Relaxed crystal structures

Y2MnCoSi2 (P21/m), relaxed in r2SCAN:
{"group": "P2_1/m", "cell": {"a": 6.944, "b": 4.184, "c": 7.469, "beta": 91.77}, "sites": [["Y", "2e", -0.0007, 0.25, 0.6793], ["Y", "2e", 0.4983, 0.25, 0.7917], ["Mn", "2e", 0.1539, 0.25, 0.0695], ["Co", "2e", 0.6571, 0.25, 0.4393], ["Si", "2e", 0.3031, 0.25, 0.4097], ["Si", "2e", 0.7858, 0.25, 0.1173]]}

Zr2MnCoSi2 (P21/m), relaxed in r2SCAN:
{"group": "P2_1/m", "cell": {"a": 6.526, "b": 3.855, "c": 7.39, "beta": 91.8}, "sites": [["Zr", "2e", 0.0171, 0.25, 0.6781], ["Zr", "2e", 0.5204, 0.25, 0.8048], ["Mn", "2e", 0.1441, 0.25, 0.0618], ["Co", "2e", 0.646, 0.25, 0.4404], ["Si", "2e", 0.288, 0.25, 0.3977], ["Si", "2e", 0.7623, 0.25, 0.1321]]}

Y2MnCo2Si5 (C2/c), relaxed in r2SCAN:
{"group": "C2/c", "cell": {"a": 10.741, "b": 11.55, "c": 5.441, "beta": 118.12}, "sites": [["Y", "8f", 0.233, 0.134, 0.2378], ["Mn", "4e", 0, 0.5013, 0.25], ["Co", "8f", 0.0951, 0.1393, 0.6243], ["Si", "4e", 0, 0.0102, 0.25], ["Si", "4e", 0, 0.2705, 0.25], ["Si", "4e", 0, 0.7139, 0.25], ["Si", "8f", 0.1696, 0.397, 0.1707]]}

YMnCoSi2 (I-4m2), relaxed in r2SCAN:
{"group": "I-4m2", "cell": {"a": 3.888, "c": 10.177}, "sites": [["Y", "2a", 0, 0, 0], ["Mn", "2c", 0, 0.5, 0.25], ["Co", "2d", 0, 0.5, 0.75], ["Si", "4e", 0, 0, 0.3813]]}

Y2MnFeCo2Si4 (P-4m2), relaxed in r2SCAN:
{"group": "P-4m2", "cell": {"a": 3.845, "c": 10.098}, "sites": [["Y", "2g", 0, 0.5, 0.2611], ["Mn", "1a", 0, 0, 0], ["Fe", "1b", 0.5, 0.5, 0], ["Co", "1c", 0.5, 0.5, 0.5], ["Co", "1d", 0, 0, 0.5], ["Si", "2g", 0, 0.5, 0.862], ["Si", "2g", 0, 0.5, 0.6167]]}

Mn2CoIrSi2 (Pmn21), relaxed in r2SCAN:
{"group": "Pmn2_1", "cell": {"a": 3.79, "b": 5.963, "c": 7.005}, "sites": [["Mn", "2a", 0, 0.7864, 0.181], ["Mn", "2a", 0, 0.26, 0.3228], ["Co", "2a", 0, 0.9165, 0.555], ["Ir", "2a", 0, 0.4083, 0.9422], ["Si", "2a", 0, 0.5348, 0.6286], ["Si", "2a", 0, 0.0196, 0.8719]]}

Th2MnFeCo2Si4 (P-4m2), relaxed in r2SCAN:
{"group": "P-4m2", "cell": {"a": 4.074, "c": 9.897}, "sites": [["Th", "2g", 0, 0.5, 0.2668], ["Mn", "1a", 0, 0, 0], ["Fe", "1b", 0.5, 0.5, 0], ["Co", "1c", 0.5, 0.5, 0.5], ["Co", "1d", 0, 0, 0.5], ["Si", "2g", 0, 0.5, 0.8632], ["Si", "2g", 0, 0.5, 0.6089]]}

Nb2MnCoSi2 (P-62m), relaxed in r2SCAN:
{"group": "P-62m", "cell": {"a": 6.367, "c": 7.165}, "sites": [["Nb", "6i", 0.5864, 0, 0.2505], ["Mn", "3f", 0.2424, 0, 0], ["Co", "3g", 0.2482, 0, 0.5], ["Si", "2c", "1/3", "2/3", 0], ["Si", "2d", "1/3", "2/3", 0.5], ["Si", "2e", 0, 0, 0.2642]]}

Y4MnCoSi4 (P21/m), relaxed in r2SCAN:
{"group": "P2_1/m", "cell": {"a": 10.621, "b": 4.175, "c": 10.049, "beta": 118.65}, "sites": [["Y", "2e", 0.7351, 0.25, 0.3215], ["Y", "2e", 0.7427, 0.25, 0.6731], ["Y", "2e", 0.9353, 0.25, 0.104], ["Y", "2e", 0.5583, 0.25, 0.8931], ["Mn", "2e", 0.0245, 0.25, 0.6304], ["Co", "2e", 0.4798, 0.25, 0.3727], ["Si", "2e", 0.1207, 0.25, 0.4393], ["Si", "2e", 0.4057, 0.25, 0.5631], ["Si", "2e", 0.2535, 0.25, 0.1254], ["Si", "2e", 0.263, 0.25, 0.884]]}
